Relaxed surfaces of InY2Au6 (I4/mmm)

Miller indices refer to the conventional cell with roughly a = 3.7 Å, c = 27.0 Å. A slab's termination, or an adsorbate's site, needn't be the most stable one. Unless it was free, the lattice is the bulk crystal's, which may come from another functional.

A (001) slab (12 Au, 2 In and 4 Y atoms), relaxed in r2SCAN:
18
Lattice="3.7006 0 0 0 7.4012 0 0 0 28.7233" pbc="T T F"
In 0 0.008 7.893
Au 1.85 1.878 9.169
Au 1.85 5.528 9.167
Au 0 3.704 10.397
Au 0 7.392 10.7
Y 1.85 1.89 12.088
Y 1.85 5.502 12.089
Au 0 0.013 13.619
Au 0 3.684 13.604
Au 1.85 1.838 15.104
Au 1.85 5.567 15.119
Y 0 3.75 16.635
Y 0 7.361 16.636
Au 1.85 1.86 18.023
Au 1.85 5.548 18.326
Au 0 3.724 19.556
Au 0 7.374 19.555
In 1.85 1.842 20.83

A (001) slab (6 Au, 1 In and 2 Y atoms), relaxed in r2SCAN with the first 3 atoms held:
9
Lattice="3.7006 0 0 0 3.7006 0 0 0 27.2824" pbc="T T F"
Y 1.85 1.85 12.1
Au 0 0 13.606
Au 1.85 1.85 15.117
In 0 0 7.698
Au 1.85 1.85 9.085
Au 0 0 10.604
Y 0 0 16.629
Au 1.85 1.85 18.194
Au 0 0 19.428

A (110) slab (24 Au, 4 In and 8 Y atoms), relaxed in r2SCAN:
36
Lattice="5.2334 0 0 -2.6167 13.4233 0 0 0 23.1502" pbc="T T F"
In 0 0 7.555
Au 2.615 1.446 7.644
Y 2.618 4.449 7.579
Au -0.001 5.938 7.648
Au 2.618 7.485 7.648
Y -0.001 8.974 7.579
Au 0.001 11.978 7.644
Au 0.001 2.906 7.751
Au 2.616 10.517 7.751
In 2.617 0 10.247
Au 2.625 2.962 10.233
Au 2.621 5.936 10.241
Au -0.004 7.487 10.241
Au -0.008 10.461 10.233
Au 0.003 1.426 10.343
Y 0.006 4.462 10.256
Y 2.61 8.961 10.256
Au 2.614 11.997 10.343
Au 2.62 1.426 12.807
Au -0.003 11.997 12.807
In 0 0 12.903
Au 0.008 2.962 12.917
Y 2.623 4.462 12.895
Au 0.004 5.936 12.909
Au 2.613 7.487 12.909
Y -0.006 8.961 12.895
Au 2.609 10.461 12.917
Au 2.617 2.906 15.4
Au -0.001 10.517 15.4
Au -0.001 1.446 15.506
Au 2.616 5.938 15.502
Au 0.001 7.485 15.502
Au 2.618 11.978 15.506
In 2.617 0 15.595
Y 0.001 4.449 15.571
Y 2.616 8.974 15.571

A (112) slab (24 Au, 4 In and 8 Y atoms), relaxed in r2SCAN with the first 14 atoms held:
36
Lattice="5.2334 0 0 0 13.676 0 0 0 25.2978" pbc="T T F"
Au 2.617 2.364 10.777
Y 0 3.867 11.07
Au 2.617 5.346 11.358
Au 0 6.828 11.647
Y 2.617 8.307 11.935
Au 0 9.81 12.228
Au 2.617 11.26 12.511
In 0 12.675 12.787
Au 2.617 0.413 13.062
Au 0 1.863 13.345
Y 2.617 3.366 13.638
Au 0 4.845 13.926
Au 2.617 6.328 14.215
Y 0 7.806 14.504
In 0 0.166 7.749
Au 2.617 1.412 8.006
Au 0 2.922 8.324
Y 2.617 4.378 8.458
Au 0 5.84 8.784
Au 2.617 7.324 9.089
Y 0 8.784 9.307
Au 2.617 10.218 9.687
Au 0 11.723 9.689
In 2.617 13.065 10.182
Au 0 0.855 10.636
Au 2.617 9.313 14.72
Au 0 10.818 15.178
In 2.617 12.205 15.562
Au 0 13.63 15.585
Au 2.617 1.39 15.837
Y 0 2.846 16.271
Au 2.617 4.271 16.492
Au 0 5.775 16.759
Y 2.617 7.197 17.098
Au 0 8.723 17.227
Au 2.617 9.995 17.506

A (114) slab (30 Au, 5 In and 10 Y atoms), relaxed in r2SCAN:
45
Lattice="5.2334 0 0 2.6167 14.4074 0 0 0 28.8811" pbc="T T F"
Au 5.242 13.97 8.004
Au 5.239 0.785 8.389
Y 2.618 2.294 8.74
Au 5.234 3.646 9.278
In 5.229 11.557 9.645
Au 2.613 5.077 9.807
Y 5.229 6.469 10.217
Au 2.614 12.795 10.162
Au 5.234 14.257 10.839
Au 2.611 7.808 10.937
Y 5.234 1.29 11.22
Au 5.23 9.247 11.291
Au 2.618 2.685 11.727
In 2.614 10.496 11.882
Au 5.233 4.163 12.198
Au 5.232 11.903 12.666
Y 2.615 5.534 12.763
Au 2.618 13.322 13.12
Au 5.232 6.981 13.207
Y 2.617 0.33 13.709
Au 2.618 8.297 14.044
Au 5.233 1.742 14.193
In 5.233 9.655 14.441
Au 2.617 3.161 14.688
Au 2.616 11.013 14.837
Y 5.233 4.572 15.172
Au 5.235 12.329 15.674
Au 2.615 5.988 15.761
Y 2.619 13.776 16.118
Au 5.235 7.406 16.215
Au 2.618 0.74 16.683
In 2.62 8.814 16.999
Au 5.232 2.217 17.155
Au 5.237 10.062 17.59
Y 2.616 3.613 17.661
Au 2.622 11.502 17.944
Au 5.233 5.053 18.042
Au 2.62 6.515 18.719
Y 5.238 12.841 18.664
Au 2.62 14.233 19.074
In 5.238 7.753 19.236
Au 2.616 1.256 19.603
Y 5.232 2.608 20.141
Au 2.611 4.117 20.492
Au 5.225 5.34 20.877
